Relaxed surfaces of AlSbO4 (I41md)

Miller indices refer to the conventional cell with roughly a = 6.4 Å, c = 6.0 Å. A slab's termination, or an adsorbate's site, needn't be the most stable one. Unless it was free, the lattice is the bulk crystal's, which may come from another functional.

A (100) slab (6 Al, 24 O and 6 Sb atoms), relaxed in r2SCAN:
36
Lattice="5.9515 0 0 0 6.4177 0 0 0 23.2471" pbc="T T F"
O 4.513 0 7.121
O 1.439 0 7.178
Sb 2.997 0 8.25
O 2.916 2.047 8.246
O 2.916 4.371 8.246
Al 5.926 0 8.253
O 0.048 1.988 8.294
O 0.048 4.43 8.294
Sb 4.496 3.209 8.466
Al 1.453 3.209 8.563
O 1.439 0 9.656
O 4.443 0 9.661
O 1.513 3.209 10.363
O 4.404 3.209 10.398
Sb 1.528 0 11.624
Al 4.39 0 11.624
O 5.882 1.249 11.624
O 2.998 1.306 11.624
Sb 0.02 3.209 11.624
Al 2.927 3.209 11.624
O 2.998 5.112 11.624
O 5.882 5.169 11.624
O 4.404 3.209 12.849
O 1.513 3.209 12.884
O 1.439 0 13.591
O 4.443 0 13.586
Al 1.453 3.209 14.684
Sb 4.496 3.209 14.781
Sb 2.997 0 14.997
Al 5.926 0 14.994
O 0.048 1.988 14.953
O 2.916 2.047 15.001
O 0.048 4.43 14.953
O 2.916 4.371 15.001
O 1.439 0 16.069
O 4.513 0 16.127

A (100) slab with OH added as an adsorbate (6 Al, 1 H, 25 O and 6 Sb atoms, net moment 1 μB), relaxed in r2SCAN with the first 22 atoms held:
38
Lattice="5.9515 0 0 0 6.4177 0 0 0 23.2471" pbc="T T F"
O 1.439 0 5.928
O 4.513 0 5.871
Sb 2.997 0 7
Al 5.926 0 7.003
O 0.048 1.988 7.044
O 2.916 2.047 6.996
O 0.048 4.43 7.044
O 2.916 4.371 6.996
Sb 4.496 3.209 7.216
Al 1.453 3.209 7.313
O 1.439 0 8.406
O 4.443 0 8.411
O 1.513 3.209 9.113
O 4.404 3.209 9.148
Sb 1.528 0 10.374
Al 4.39 0 10.374
O 5.882 1.249 10.374
O 2.998 1.306 10.374
Sb 0.02 3.209 10.374
Al 2.927 3.209 10.374
O 2.998 5.112 10.374
O 5.882 5.169 10.374
O 1.53 3.228 11.588
O 4.438 3.211 11.671
O 4.476 6.402 12.271
O 1.446 6.386 12.356
Al 1.461 3.216 13.362
Al 5.878 0 13.592
O 0.125 1.943 13.597
O 2.86 2.002 13.625
Sb 3.028 6.417 13.615
O 2.888 4.407 13.706
O 0.092 4.463 13.663
Sb 4.521 3.186 13.758
O 4.501 0.076 14.796
O 1.401 0.024 14.852
O 4.473 3.084 15.674
H 4.517 2.144 15.912

A (100) slab (6 Al, 24 O and 6 Sb atoms), relaxed in HSE06+D4 with the first 22 atoms held:
36
Lattice="5.9515 0 0 0 6.4177 0 0 0 23.2471" pbc="T T F"
O 1.439 0 5.928
O 4.513 0 5.871
Sb 2.997 0 7
Al 5.926 0 7.003
O 0.048 1.988 7.044
O 2.916 2.047 6.996
O 0.048 4.43 7.044
O 2.916 4.371 6.996
Sb 4.496 3.209 7.216
Al 1.453 3.209 7.313
O 1.439 0 8.406
O 4.443 0 8.411
O 1.513 3.209 9.113
O 4.404 3.209 9.148
Sb 1.528 0 10.374
Al 4.39 0 10.374
O 5.882 1.249 10.374
O 2.998 1.306 10.374
Sb 0.02 3.209 10.374
Al 2.927 3.209 10.374
O 2.998 5.112 10.374
O 5.882 5.169 10.374
O 1.51 3.209 11.621
O 4.406 3.209 11.581
O 1.443 0 12.323
O 4.437 0 12.319
Al 1.451 3.209 13.411
Sb 4.492 3.209 13.496
Sb 2.995 0 13.716
Al 5.925 0 13.715
O 0.036 1.996 13.673
O 2.925 2.049 13.718
O 0.036 4.422 13.673
O 2.925 4.369 13.718
O 1.442 0 14.779
O 4.509 0 14.837

A (100) slab with OH added as an adsorbate (6 Al, 1 H, 25 O and 6 Sb atoms, net moment 1 μB), relaxed in HSE06+D4 with the first 22 atoms held:
38
Lattice="5.9515 0 0 0 6.4177 0 0 0 23.2471" pbc="T T F"
O 1.439 0 5.928
O 4.513 0 5.871
Sb 2.997 0 7
Al 5.926 0 7.003
O 0.048 1.988 7.044
O 2.916 2.047 6.996
O 0.048 4.43 7.044
O 2.916 4.371 6.996
Sb 4.496 3.209 7.216
Al 1.453 3.209 7.313
O 1.439 0 8.406
O 4.443 0 8.411
O 1.513 3.209 9.113
O 4.404 3.209 9.148
Sb 1.528 0 10.374
Al 4.39 0 10.374
O 5.882 1.249 10.374
O 2.998 1.306 10.374
Sb 0.02 3.209 10.374
Al 2.927 3.209 10.374
O 2.998 5.112 10.374
O 5.882 5.169 10.374
O 1.527 3.227 11.574
O 4.439 3.211 11.655
O 1.451 6.391 12.346
O 4.476 6.404 12.252
Al 1.459 3.216 13.341
Sb 3.035 0.001 13.578
Al 5.873 0.003 13.561
O 0.116 1.95 13.568
O 2.865 2.001 13.592
O 0.087 4.462 13.628
Sb 4.522 3.191 13.713
O 2.892 4.412 13.666
O 1.409 0.026 14.837
O 4.497 0.074 14.759
O 4.461 3.097 15.621
H 4.513 2.164 15.873
